Relaxed structures from a DFT study of Ge on Hf's site in HfZrO4 (P-1)

They can include metastable forms and reference structures, such as a clean host or a free molecule. Learned potentials proposed many of the starting structures, and made any amorphous part.

A periodic cell (GeHf11O48Zr12), relaxed in DD-RSH-CAM:
72
Lattice="-6.0065 5.1987 -5.2178 -6.0416 -5.2094 -5.2139 -3.3502 0.0228 10.493" pbc="T T T"
O -8.595 -0.883 -7.106
Zr -10.283 0.247 -6.69
Hf -7.352 -2.333 -6.319
Hf -7.346 2.826 -6.292
O -9.037 1.697 -5.969
O -10.958 -1.268 -5.323
O -6.226 1.283 -5.083
O -11.33 1.295 -4.986
O -6.095 -3.805 -4.917
O -8.154 -1.655 -4.492
O -8.1 3.531 -4.45
Hf -9.824 -2.809 -4.094
Hf -9.748 2.38 -4.089
Zr -6.869 -0.296 -3.719
Zr -12.058 -0.211 -3.661
O -8.567 0.892 -3.354
O -5.369 -1.717 -2.946
O -10.487 -1.338 -2.71
O -5.363 3.77 -2.721
O -5.768 1.228 -2.451
O -10.883 1.34 -2.412
O -6.001 -4.145 -2.192
O -7.605 -0.947 -1.856
O -2.539 -0.915 -1.852
O -12.795 -0.876 -1.782
O -7.734 4.211 -1.837
Zr -9.317 0.208 -1.497
Zr -4.17 0.246 -1.466
Zr -14.474 0.251 -1.429
Hf -6.47 -2.469 -1.091
Hf -6.466 2.805 -1.074
O -8.215 -3.509 -0.709
O -8.148 1.669 -0.721
O -2.985 1.687 -0.742
O -4.93 -1.26 -0.185
O -10.054 -1.249 -0.096
O -10.494 1.303 0.179
O -5.321 1.293 0.164
O -12.393 -1.65 0.811
O -7.244 -1.695 0.783
O -7.231 3.531 0.79
Hf -8.943 -2.797 1.145
Hf -8.924 2.398 1.136
Zr -11.221 -0.163 1.545
Zr -6.045 -0.229 1.512
Zr -0.853 -0.178 1.577
O -7.722 -4.254 1.914
O -7.715 0.93 1.862
O -2.575 0.937 1.869
O -13.02 1.046 1.866
O -9.643 -1.3 2.492
O -4.48 -1.33 2.473
O -9.579 3.888 2.522
O -10.044 1.371 2.782
O -4.895 1.355 2.781
O -10.037 -3.845 2.864
O -6.78 -0.889 3.392
Zr -3.336 0.23 3.723
Zr -8.461 0.255 3.729
Hf -5.564 -2.364 4.136
Hf -5.558 2.835 4.17
O -7.287 -3.428 4.528
O -7.263 1.728 4.49
O -4.072 -1.254 5.129
O -9.14 -1.218 5.074
O -9.145 4.006 5.148
O -4.475 1.296 5.428
O -6.416 -1.689 6.018
Ge -7.91 -2.77 6.213
Hf -8.025 2.388 6.367
Zr -5.16 -0.222 6.786
O -6.813 0.936 7.123

A periodic cell (GeHf11O48Zr12, charge -1, net moment 1 μB), relaxed in DD-RSH-CAM:
72
Lattice="-6.0065 5.1987 -5.2178 -6.0416 -5.2094 -5.2139 -3.3502 0.0228 10.493" pbc="T T T"
O -8.577 -0.893 -7.074
Zr -10.286 0.231 -6.709
Hf -7.364 -2.398 -6.28
Hf -7.347 2.82 -6.285
O -9.053 1.713 -5.982
O -10.965 -1.262 -5.326
O -6.362 -4.023 -5.209
O -6.237 1.293 -5.075
O -11.342 1.282 -5.013
O -8.147 -1.711 -4.435
O -8.081 3.513 -4.43
Hf -9.838 -2.821 -4.124
Hf -9.765 2.388 -4.098
Zr -6.881 -0.278 -3.687
Zr -12.068 -0.212 -3.656
O -8.591 0.895 -3.356
O -10.514 -1.341 -2.716
O -5.335 3.86 -2.732
O -5.402 -1.269 -2.605
O -5.796 1.365 -2.469
O -10.908 1.346 -2.433
O -5.926 -3.998 -2.311
O -7.729 -0.964 -1.825
O -12.811 -0.885 -1.776
O -2.522 -0.884 -1.826
O -7.692 4.266 -1.823
Zr -14.542 0.223 -1.461
Zr -9.34 0.21 -1.495
Zr -4.259 0.193 -1.509
Hf -6.445 -2.394 -1.079
Hf -6.468 2.831 -1.083
O -3.075 1.739 -0.787
O -8.183 -3.504 -0.726
O -8.162 1.699 -0.736
O -10.054 -1.268 -0.095
O -4.894 -1.271 -0.064
O -10.477 1.28 0.178
O -5.373 1.269 0.151
O -12.359 -1.698 0.829
O -7.235 -1.686 0.798
O -7.228 3.52 0.81
Hf -8.937 -2.802 1.114
Hf -8.917 2.389 1.134
Zr -6.035 -0.22 1.55
Zr -0.854 -0.153 1.524
Zr -11.16 -0.228 1.57
O -2.599 0.915 1.846
O -7.732 -4.259 1.907
O -12.876 0.938 1.877
O -7.725 0.909 1.866
O -9.601 -1.328 2.507
O -4.459 -1.339 2.521
O -9.573 3.887 2.536
O -10.069 -3.841 2.737
O -4.908 1.349 2.764
O -10.035 1.366 2.792
O -6.774 -0.904 3.438
Zr -3.319 0.244 3.72
Zr -8.486 0.238 3.765
Hf -5.517 -2.363 4.133
Hf -5.579 2.83 4.162
O -7.257 -3.493 4.524
O -7.27 1.717 4.487
O -9.239 -1.169 5.09
O -4.016 -1.249 5.129
O -9.098 3.926 5.149
O -4.467 1.288 5.374
O -6.268 -1.742 6.048
Ge -7.672 -2.875 6.215
Hf -8.039 2.408 6.372
Zr -5.137 -0.173 6.799
O -6.848 0.892 7.084

A periodic cell (GeHf11O48Zr12, charge -2), relaxed in DD-RSH-CAM:
72
Lattice="-6.0065 5.1987 -5.2178 -6.0416 -5.2094 -5.2139 -3.3502 0.0228 10.493" pbc="T T T"
O -8.571 -0.924 -7.057
Zr -10.263 0.236 -6.733
Hf -7.365 -2.405 -6.28
Hf -7.334 2.834 -6.282
O -9.043 1.719 -5.978
O -6.455 -4.079 -5.274
O -10.959 -1.258 -5.328
O -6.242 1.328 -5.065
O -11.336 1.29 -5.009
O -8.144 -1.733 -4.41
O -8.073 3.519 -4.424
Hf -9.837 -2.822 -4.123
Hf -9.769 2.395 -4.096
Zr -6.903 -0.263 -3.685
Zr -12.059 -0.211 -3.663
O -8.589 0.898 -3.358
O -10.517 -1.348 -2.722
O -5.323 3.879 -2.734
O -5.472 -1.167 -2.51
O -5.794 1.406 -2.473
O -10.903 1.338 -2.442
O -5.939 -4.002 -2.284
O -7.784 -0.987 -1.825
O -12.81 -0.9 -1.789
O -2.526 -0.88 -1.82
O -7.683 4.268 -1.827
Zr -14.526 0.249 -1.459
Zr -9.35 0.206 -1.49
Zr -4.265 0.2 -1.502
Hf -6.455 -2.385 -1.069
Hf -6.463 2.839 -1.087
O -3.099 1.763 -0.795
O -8.193 -3.503 -0.735
O -8.151 1.695 -0.745
O -10.056 -1.284 -0.104
O -4.881 -1.278 -0.034
O -10.453 1.264 0.17
O -5.379 1.26 0.152
O -12.342 -1.722 0.83
O -7.233 -1.691 0.805
O -7.214 3.512 0.809
Hf -8.946 -2.807 1.109
Hf -8.915 2.397 1.123
Zr -0.846 -0.141 1.515
Zr -11.16 -0.232 1.58
Zr -6.035 -0.221 1.559
O -2.609 0.901 1.837
O -7.736 -4.279 1.874
O -12.816 0.873 1.902
O -7.723 0.909 1.856
O -9.582 -1.327 2.499
O -4.464 -1.343 2.53
O -9.573 3.888 2.537
O -10.056 -3.822 2.712
O -4.913 1.343 2.761
O -10.029 1.373 2.794
O -6.779 -0.902 3.447
Zr -3.318 0.231 3.721
Zr -8.496 0.249 3.758
Hf -5.54 -2.378 4.153
Hf -5.583 2.825 4.155
O -7.228 -3.529 4.482
O -7.272 1.714 4.486
O -3.947 -1.257 5.114
O -9.325 -1.09 5.059
O -9.074 3.928 5.154
O -4.473 1.273 5.361
O -6.165 -1.759 6.043
Ge -7.719 -2.84 6.283
Hf -8.036 2.416 6.377
Zr -5.131 -0.187 6.791
O -6.857 0.875 7.079

A periodic cell (GeHf11O48Zr12, charge +1, net moment 1 μB), relaxed in DD-RSH-CAM:
72
Lattice="-6.0065 5.1987 -5.2178 -6.0416 -5.2094 -5.2139 -3.3502 0.0228 10.493" pbc="T T T"
O -8.572 -0.887 -7.087
Zr -10.208 0.208 -6.687
Hf -7.324 -2.358 -6.298
Hf -7.345 2.796 -6.323
O -9.036 1.673 -5.965
O -10.929 -1.271 -5.33
O -6.232 1.259 -5.088
O -11.361 1.278 -5.046
O -6.116 -3.837 -4.91
O -8.135 -1.658 -4.48
O -8.123 3.497 -4.458
Hf -9.817 -2.799 -4.087
Hf -9.792 2.366 -4.1
Zr -6.883 -0.282 -3.705
Zr -12.065 -0.216 -3.667
O -8.584 0.886 -3.372
O -5.398 -1.793 -2.903
O -10.482 -1.328 -2.702
O -5.368 3.798 -2.741
O -5.758 1.241 -2.452
O -10.905 1.351 -2.44
O -6.068 -4.083 -2.231
O -12.795 -0.879 -1.785
O -7.605 -0.882 -1.823
O -2.535 -0.92 -1.842
O -7.648 4.308 -1.823
Zr -9.342 0.232 -1.496
Zr -4.147 0.264 -1.461
Zr -14.472 0.235 -1.434
Hf -6.448 2.808 -1.075
Hf -6.5 -2.361 -1.02
O -8.163 1.716 -0.752
O -8.197 -3.478 -0.711
O -2.97 1.696 -0.739
O -10.055 -1.237 -0.08
O -4.923 -1.24 -0.148
O -10.496 1.303 0.165
O -5.317 1.31 0.164
O -7.243 -1.666 0.815
O -12.394 -1.647 0.82
O -7.217 3.526 0.786
Hf -8.915 2.409 1.124
Hf -8.946 -2.797 1.159
Zr -0.92 -0.251 1.495
Zr -11.206 -0.166 1.534
Zr -6.023 -0.191 1.547
O -2.595 0.913 1.847
O -7.728 -4.261 1.91
O -7.713 0.939 1.867
O -13.087 1.044 1.886
O -9.639 -1.304 2.513
O -4.461 -1.33 2.494
O -9.577 3.883 2.519
O -10.053 1.358 2.769
O -4.889 1.363 2.788
O -10.037 -3.851 2.861
O -6.768 -0.875 3.408
Zr -3.329 0.245 3.732
Zr -8.452 0.251 3.733
Hf -5.563 -2.356 4.142
Hf -5.559 2.84 4.179
O -7.297 -3.427 4.533
O -7.263 1.729 4.495
O -9.084 -1.261 5.117
O -4.06 -1.247 5.127
O -9.166 3.968 5.13
O -4.463 1.3 5.425
O -6.412 -1.703 6.032
Ge -7.926 -2.744 6.175
Hf -8.023 2.385 6.364
Zr -5.157 -0.222 6.785
O -6.813 0.928 7.127
